Relaxed surfaces of InSe4Tl3Sb2Te2 (P2/m)

Miller indices refer to the conventional cell with roughly a = 7.3 Å, b = 4.2 Å, c = 23.8 Å, beta = 90.0°. A slab's termination, or an adsorbate's site, needn't be the most stable one. Unless it was free, the lattice is the bulk crystal's, which may come from another functional.

A (001) slab (2 In, 4 Sb, 8 Se, 4 Te and 6 Tl atoms), relaxed in r2SCAN with the first 15 atoms held:
24
Lattice="4.2518 0 0 0 7.5432 0 0 0 37.5572" pbc="T T F"
In 0 5.333 11.681
Se 0 2.84 12.599
Se 2.126 6.522 12.669
Tl 2.126 1.598 14.566
Tl 0 5.311 15.201
Se 0 0.224 17.098
Se 2.126 3.954 17.105
Sb 2.126 6.541 18.605
Sb 0 2.753 18.661
Te 2.126 1.429 20.436
Te 0 5.211 20.433
Tl 0 0.135 22.779
Tl 2.126 3.906 22.779
Te 0 2.602 25.125
Te 2.126 6.383 25.122
Tl 2.126 5.993 7.491
Se 2.126 1.084 9.041
Se 0 4.712 9.184
In 0 2.174 10.067
Sb 0 5.027 26.787
Sb 2.126 1.312 27.07
Se 0 0.15 28.509
Se 2.126 3.778 28.467
Tl 0 2.575 30.314

A (001) slab (4 In, 8 Sb, 16 Se, 8 Te and 12 Tl atoms), relaxed in r2SCAN:
48
Lattice="7.5432 0 0 0 8.5037 0 0 0 38.1919" pbc="T T F"
Tl 7.435 0.014 7.52
Tl 3.627 6.333 7.518
Te 2.396 0.009 9.488
Te 6.097 2.163 9.524
Te 2.326 4.202 9.53
Te 6.176 6.349 9.476
Sb 1.217 6.369 11.239
Sb 4.981 8.471 11.217
Sb 4.669 4.16 11.373
Sb 0.837 2.178 11.452
Se 3.564 6.362 12.835
Se 7.286 0.032 12.874
Se 3.628 2.14 12.872
Se 7.341 4.218 12.875
Tl 2.24 8.489 14.749
Tl 2.247 4.217 14.778
Tl 5.985 2.158 15.295
Tl 5.919 6.388 15.53
Se 1 2.148 17.336
Se 1.06 6.413 17.264
Se 4.716 0.064 17.379
Se 4.707 4.232 17.391
In 2.221 0.036 18.291
In 2.212 4.273 18.291
In 5.331 0.021 19.901
In 5.323 4.288 19.901
Se 2.827 4.315 20.813
Se 2.836 8.483 20.801
Se 6.483 2.161 20.928
Se 6.543 6.399 20.856
Tl 1.624 2.136 22.661
Tl 1.558 6.41 22.897
Tl 5.303 4.238 23.443
Tl 5.296 8.469 23.414
Se 0.257 4.284 25.318
Se 3.915 6.392 25.32
Se 0.202 8.469 25.316
Se 3.979 2.11 25.357
Sb 6.706 6.43 26.74
Sb 2.874 8.412 26.818
Sb 6.327 2.117 26.953
Sb 2.562 4.219 26.975
Te 1.368 2.097 28.716
Te 5.147 4.261 28.704
Te 1.447 6.415 28.668
Te 5.217 8.454 28.662
Tl 3.916 2.081 30.674
Tl 0.108 4.266 30.672

A (102) slab (4 In, 8 Sb, 16 Se, 8 Te and 12 Tl atoms), relaxed in r2SCAN with the first 13 atoms held:
48
Lattice="4.2518 0 0 0 28.0285 0 0 0 27.6708" pbc="T T F"
In 0 26.183 12.225
Tl 0 4.845 13.292
Se 2.126 7.179 13.437
Te 2.126 16.688 13.54
Se 2.126 2.056 13.603
Sb 0 9.135 13.635
Tl 0 14.014 13.68
Sb 0 18.894 13.725
Te 2.126 11.341 13.82
Se 2.126 25.973 13.757
Se 2.126 20.85 13.923
Tl 0 23.184 14.068
In 0 1.846 15.134
Se 2.126 24.974 7.385
In 0 25.352 8.763
Se 0 27.692 10.157
Tl 2.126 1.865 10.371
Se 0 5.157 10.417
Tl 2.126 11.955 10.55
Te 0 14.673 10.524
Tl 2.126 21.659 10.48
Sb 2.126 6.944 10.733
Sb 2.126 16.827 10.735
Te 0 9.303 10.777
Se 0 23.829 10.982
Se 0 18.872 11.079
Tl 2.126 6.141 16.569
Se 0 3.882 16.859
Se 0 8.884 16.887
Tl 2.126 25.717 16.902
Se 0 28.021 16.967
Sb 2.126 10.77 17.12
Tl 2.126 15.812 17.07
Te 0 18.511 17.078
Te 0 13.099 17.168
Sb 2.126 20.678 17.22
Se 0 22.766 17.399
In 0 2.006 18.678
Se 2.126 10.863 19.821
Tl 0 8.705 19.953
Sb 0 13.176 19.985
Sb 0 23.042 19.976
Te 2.126 20.692 20.136
Se 2.126 24.901 20.114
Se 2.126 1.822 20.205
Te 2.126 15.191 20.317
Tl 0 18.161 20.276
Tl 0 27.125 20.677

A (101) slab (4 In, 8 Sb, 16 Se, 8 Te and 12 Tl atoms), relaxed in r2SCAN with the first 25 atoms held:
48
Lattice="4.2518 0 0 0 24.879 0 0 0 30.4031" pbc="T T F"
Sb 0 16.04 11.652
Se 0 5.878 11.928
In 0 23.47 12.078
Se 2.126 17.879 12.346
Sb 2.126 7.678 12.66
Tl 0 20.097 13.087
Te 0 9.814 13.397
Se 2.126 22.873 13.504
Tl 2.126 12.439 13.959
Se 2.126 2.006 14.414
Te 0 15.065 14.52
Tl 0 4.782 14.831
Sb 2.126 17.201 15.258
Se 2.126 7 15.572
In 0 1.409 15.839
Se 0 19.001 15.989
Sb 0 8.839 16.266
Tl 2.126 21.824 16.564
Te 2.126 10.923 17.013
Se 0 24.068 17.176
Tl 0 13.542 17.566
Se 0 3.016 17.955
Te 2.126 16.161 18.118
Tl 2.126 5.26 18.567
Sb 0 18.246 18.865
Se 2.126 24.368 7.094
Tl 0 2.586 7.649
In 0 23.934 8.519
Se 2.126 4.587 8.642
Sb 0 6.422 9.336
Tl 2.126 19.64 9.526
Te 2.126 8.6 9.817
Se 0 21.742 10.018
Tl 0 11.344 10.431
Se 0 0.72 10.599
Te 2.126 13.986 10.946
Tl 2.126 2.921 11.376
Se 0 8.099 18.898
In 0 0.793 19.323
Sb 2.126 9.981 19.693
Se 2.126 20.122 19.697
Te 0 12.042 20.392
Tl 0 22.526 20.496
Se 2.126 0.42 20.787
Tl 2.126 14.665 21.303
Te 0 17.154 21.549
Sb 2.126 19.486 22.301
Se 0 21.063 23.04

A (103) slab (4 In, 8 Sb, 16 Se, 8 Te and 12 Tl atoms), relaxed in r2SCAN with the first 21 atoms held:
48
Lattice="4.2518 0 0 0 32.6502 0 0 0 26.3504" pbc="T T F"
Te 2.126 11.148 11.088
Sb 0 8.949 11.339
Tl 2.126 25.895 11.365
Se 2.126 6.992 11.529
Tl 0 4.675 11.845
Se 0 23.109 12.097
In 0 30.555 12.111
Sb 2.126 21.171 12.236
Te 0 18.928 12.519
Se 2.126 2.001 12.697
Tl 2.126 16.325 13.175
Se 2.126 30.649 13.654
Te 0 13.722 13.831
Sb 2.126 11.479 14.114
In 0 2.095 14.239
Se 0 9.541 14.253
Tl 0 27.975 14.506
Se 2.126 25.658 14.821
Tl 2.126 6.755 14.985
Sb 0 23.702 15.011
Te 2.126 21.502 15.262
Se 2.126 28.63 7.506
Te 0 8.669 8.53
In 0 29.278 8.786
Se 0 4.527 8.949
Sb 2.126 6.399 8.852
Tl 0 22.732 9.001
Se 2.126 20.631 9.499
Tl 2.126 1.43 9.567
Te 2.126 16.352 9.711
Sb 0 18.387 9.711
Se 0 31.746 9.855
Tl 0 13.545 10.399
Se 0 28.035 11.217
Se 0 4.57 15.269
Tl 0 18.837 16.014
Se 0 0.871 16.492
Sb 0 14.22 16.639
Te 2.126 16.389 16.567
Tl 2.126 31.375 16.753
Se 2.126 12.229 16.999
Tl 0 10.023 17.302
Sb 2.126 26.365 17.479
In 0 3.342 17.65
Se 0 28.088 17.577
Te 0 23.973 17.994
Tl 2.126 21.71 18.506
Se 2.126 3.779 19.016
